Relaxed structures: P63/m PrBr3(10-11) on P63/mmc MoTe2(0001)

2 cells of PrBr3(10-11) on 12 of MoTe2(0001), with [11-2-3] along [5-4-10]; the film is strained by +3.6% and −2.8% in the plane and +0.3% along its normal. The learned potential PET-MAD placed the film on the substrate, for up to three pairs of terminations. DFT then relaxed up to 6 Å on each side of the interface, with the rest of the substrate held and the rest of the film rigid, and the same atoms of each slab alone.

The interface (60 Br, 48 Mo, 20 Pr and 96 Te atoms), relaxed in r2SCAN+rVV10:
224
Lattice="-1.7729 9.2123 0 -14.1833 0 0 0 0 60.48" pbc="T T F"
Te -12.415 1.024 7.03
Te -8.869 1.024 7.03
Te -5.324 1.024 7.03
Te -1.778 1.024 7.03
Te -14.188 4.094 7.03
Te -10.642 4.094 7.03
Te -7.097 4.094 7.03
Te -3.551 4.094 7.03
Te -12.415 7.165 7.03
Te -8.869 7.165 7.03
Te -5.324 7.165 7.03
Te -1.778 7.165 7.03
Mo -14.19 2.048 8.819
Mo -10.644 2.048 8.819
Mo -7.099 2.048 8.819
Mo -3.553 2.048 8.819
Mo -12.417 5.119 8.819
Mo -8.871 5.119 8.819
Mo -5.326 5.119 8.819
Mo -1.78 5.119 8.819
Mo -14.19 8.19 8.819
Mo -10.644 8.19 8.819
Mo -7.099 8.19 8.819
Mo -3.553 8.19 8.819
Te -12.416 1.024 10.613
Te -8.87 1.024 10.613
Te -5.325 1.024 10.613
Te -1.779 1.024 10.613
Te -14.189 4.094 10.613
Te -10.643 4.094 10.613
Te -7.098 4.094 10.613
Te -3.552 4.094 10.613
Te -12.416 7.165 10.613
Te -8.87 7.165 10.613
Te -5.325 7.165 10.613
Te -1.779 7.165 10.613
Te -14.183 2.047 14.091
Te -10.637 2.047 14.091
Te -7.092 2.047 14.091
Te -3.546 2.047 14.091
Te -12.41 5.118 14.091
Te -8.865 5.118 14.091
Te -5.319 5.118 14.091
Te -1.773 5.118 14.091
Te -14.183 8.189 14.091
Te -10.637 8.189 14.091
Te -7.092 8.189 14.091
Te -3.546 8.189 14.091
Mo -12.41 1.024 15.886
Mo -8.865 1.024 15.886
Mo -5.319 1.024 15.886
Mo -1.773 1.024 15.886
Mo -14.183 4.094 15.886
Mo -10.637 4.094 15.886
Mo -7.092 4.094 15.886
Mo -3.546 4.094 15.886
Mo -12.41 7.165 15.886
Mo -8.865 7.165 15.886
Mo -5.319 7.165 15.886
Mo -1.773 7.165 15.886
Te -14.183 2.047 17.682
Te -10.637 2.047 17.682
Te -7.092 2.047 17.682
Te -3.546 2.047 17.682
Te -12.41 5.118 17.682
Te -8.865 5.118 17.682
Te -5.319 5.118 17.682
Te -1.773 5.118 17.682
Te -14.183 8.189 17.682
Te -10.637 8.189 17.682
Te -7.092 8.189 17.682
Te -3.546 8.189 17.682
Te -12.41 1.024 21.211
Te -8.865 1.024 21.211
Te -5.319 1.024 21.211
Te -1.773 1.024 21.211
Te -14.183 4.094 21.211
Te -10.637 4.094 21.211
Te -7.092 4.094 21.211
Te -3.546 4.094 21.211
Te -12.41 7.165 21.211
Te -8.865 7.165 21.211
Te -5.319 7.165 21.211
Te -1.773 7.165 21.211
Mo -14.183 2.047 23.006
Mo -10.637 2.047 23.006
Mo -7.092 2.047 23.006
Mo -3.546 2.047 23.006
Mo -12.41 5.118 23.006
Mo -8.865 5.118 23.006
Mo -5.319 5.118 23.006
Mo -1.773 5.118 23.006
Mo -14.183 8.189 23.006
Mo -10.637 8.189 23.006
Mo -7.092 8.189 23.006
Mo -3.546 8.189 23.006
Te -12.41 1.024 24.802
Te -8.865 1.024 24.802
Te -5.319 1.024 24.802
Te -1.773 1.024 24.802
Te -14.183 4.094 24.802
Te -10.637 4.094 24.802
Te -7.092 4.094 24.802
Te -3.546 4.094 24.802
Te -12.41 7.165 24.802
Te -8.865 7.165 24.802
Te -5.319 7.165 24.802
Te -1.773 7.165 24.802
Te -1.774 5.119 28.25
Te -7.099 2.049 28.265
Te -14.195 2.055 28.26
Te -10.645 2.068 28.264
Te -3.553 2.051 28.265
Te -12.412 5.127 28.275
Te -8.869 5.133 28.276
Te -5.322 5.129 28.257
Te -14.177 8.206 28.26
Te -10.64 8.19 28.267
Te -7.096 8.196 28.272
Te -3.554 8.193 28.266
Mo -3.55 4.107 30.049
Mo -1.766 7.163 30.039
Mo -12.42 1.048 30.053
Mo -8.885 1.025 30.052
Mo -5.323 1.029 30.063
Mo -1.778 1.032 30.059
Mo -14.199 4.098 30.055
Mo -10.639 4.103 30.073
Mo -7.087 4.103 30.05
Mo -12.413 7.179 30.065
Mo -8.867 7.183 30.071
Mo -5.328 7.165 30.065
Te -7.116 2.051 31.828
Te -3.55 2.066 31.847
Te -12.43 5.126 31.845
Te -8.845 5.127 31.847
Te -1.78 5.126 31.848
Te -14.196 8.217 31.832
Te -3.527 8.177 31.825
Te -14.196 2.056 31.857
Te -10.645 2.055 31.859
Te -5.317 5.117 31.854
Te -10.646 8.201 31.866
Te -7.091 8.204 31.869
Br -2.673 0.185 35.106
Br -10.61 4.636 35.087
Br -5.897 2.424 35.316
Br -14.009 6.792 35.255
Br -12.401 1.636 35.718
Br -6.188 6.365 35.728
Pr -8.049 4.26 36.535
Pr -1.89 8.804 36.534
Pr -13.052 4.509 36.972
Pr -6.871 9.191 36.966
Br -1.197 2.586 37.205
Br -9.196 7.193 37.188
Br -7.843 1.513 37.979
Br -1.68 6.116 38.024
Br -10.435 3.906 38.459
Br -4.261 8.521 38.455
Br -4.364 2.39 38.702
Br -12.358 6.973 38.671
Br -13.204 0.285 39.204
Br -6.989 4.911 39.22
Br -13.573 3.837 39.921
Br -7.382 8.455 39.908
Pr -1.629 1.73 40.133
Pr -9.614 6.34 40.125
Pr -6.648 2.053 40.719
Pr -14.626 6.659 40.719
Br -2.671 4.53 40.944
Br -10.649 9.137 40.944
Br -9.23 3.515 41.674
Br -3.024 8.121 41.674
Br -3.912 1.353 42.116
Br -11.89 5.959 42.116
Br -5.786 4.419 42.475
Br -13.764 9.025 42.475
Br -0.467 2.257 42.919
Br -8.445 6.864 42.919
Br -7.026 1.239 43.648
Br -15.005 5.845 43.648
Pr -3.051 3.72 43.875
Pr -11.029 8.326 43.875
Pr -8.085 4.089 44.459
Pr -1.88 8.695 44.459
Br -10.313 1.96 44.684
Br -4.108 6.567 44.684
Br -2.688 0.945 45.414
Br -10.666 5.551 45.414
Br -5.349 3.389 45.856
Br -13.327 7.995 45.856
Br -13.428 1.849 46.216
Br -7.223 6.455 46.216
Br -1.904 4.294 46.659
Br -9.882 8.9 46.659
Br -8.463 3.275 47.388
Br -2.258 7.882 47.388
Pr -10.693 1.15 47.615
Pr -4.488 5.756 47.615
Pr -1.549 1.501 48.227
Pr -9.527 6.107 48.227
Br -11.756 3.989 48.461
Br -5.551 8.595 48.461
Br -4.168 2.957 49.15
Br -12.146 7.563 49.15
Br -12.996 0.862 49.708
Br -6.791 5.468 49.708
Br -14.905 3.955 49.955
Br -8.7 8.561 49.955
Br -9.555 1.768 50.388
Br -3.349 6.375 50.388
Br -2.004 0.7 51.199
Br -9.982 5.307 51.199
Pr -12.309 3.313 51.471
Pr -6.104 7.919 51.471
Pr -3.115 3.669 51.877
Pr -11.094 8.275 51.877
Br -5.014 1.562 52.691
Br -12.992 6.168 52.691
Br -11.284 1.058 53.277
Br -5.079 5.665 53.277
Br -14.785 3.199 53.439
Br -8.58 7.805 53.439

The strained slab of P63/m PrBr3(10-11) alone (60 Br and 20 Pr atoms), relaxed in r2SCAN+rVV10:
80
Lattice="-1.7729 9.2123 0 -14.1833 0 0 0 0 32" pbc="T T F"
Br -2.586 0.064 6.835
Br -10.568 4.667 6.835
Br -6.065 2.259 7.032
Br -14.043 6.865 7.034
Br -12.393 1.715 7.609
Br -6.192 6.321 7.607
Pr -8.086 4.236 8.366
Pr -1.879 8.843 8.366
Pr -13.072 4.572 8.773
Pr -6.866 9.179 8.772
Br -1.226 2.612 9.019
Br -9.203 7.218 9.02
Br -7.877 1.542 9.843
Br -1.671 6.149 9.842
Br -10.473 3.958 10.274
Br -4.268 8.565 10.272
Br -4.402 2.417 10.501
Br -12.381 7.022 10.501
Br -13.232 0.331 11.06
Br -7.027 4.937 11.059
Br -13.608 3.89 11.739
Br -7.404 8.497 11.738
Pr -1.662 1.785 11.959
Pr -9.64 6.391 11.959
Pr -6.685 2.11 12.556
Pr -14.663 6.716 12.556
Br -2.708 4.588 12.782
Br -10.686 9.194 12.782
Br -9.267 3.572 13.512
Br -3.062 8.179 13.512
Br -3.949 1.41 13.954
Br -11.927 6.016 13.954
Br -5.824 4.476 14.313
Br -13.802 9.082 14.313
Br -0.505 2.315 14.757
Br -8.483 6.921 14.757
Br -7.064 1.297 15.486
Br -15.042 5.903 15.486
Pr -3.088 3.777 15.713
Pr -11.066 8.384 15.713
Pr -8.122 4.146 16.296
Pr -1.917 8.752 16.296
Br -10.35 2.018 16.522
Br -4.145 6.624 16.522
Br -2.725 1.002 17.252
Br -10.704 5.609 17.252
Br -5.386 3.446 17.694
Br -13.364 8.052 17.694
Br -13.466 1.906 18.053
Br -7.26 6.513 18.053
Br -1.941 4.351 18.497
Br -9.919 8.957 18.497
Br -8.501 3.333 19.226
Br -2.295 7.939 19.226
Pr -10.73 1.207 19.453
Pr -4.525 5.814 19.453
Pr -1.586 1.559 20.065
Pr -9.565 6.165 20.065
Br -11.793 4.046 20.299
Br -5.588 8.652 20.299
Br -4.205 3.014 20.988
Br -12.183 7.621 20.988
Br -13.033 0.919 21.546
Br -6.828 5.525 21.546
Br -14.942 4.012 21.793
Br -8.737 8.619 21.793
Br -9.592 1.826 22.226
Br -3.387 6.432 22.226
Br -2.041 0.758 23.037
Br -10.019 5.364 23.037
Pr -12.347 3.371 23.309
Pr -6.141 7.977 23.309
Pr -3.153 3.726 23.715
Pr -11.131 8.333 23.715
Br -5.051 1.62 24.529
Br -13.029 6.226 24.529
Br -11.321 1.116 25.115
Br -5.116 5.722 25.115
Br -0.639 3.257 25.277
Br -8.617 7.863 25.277
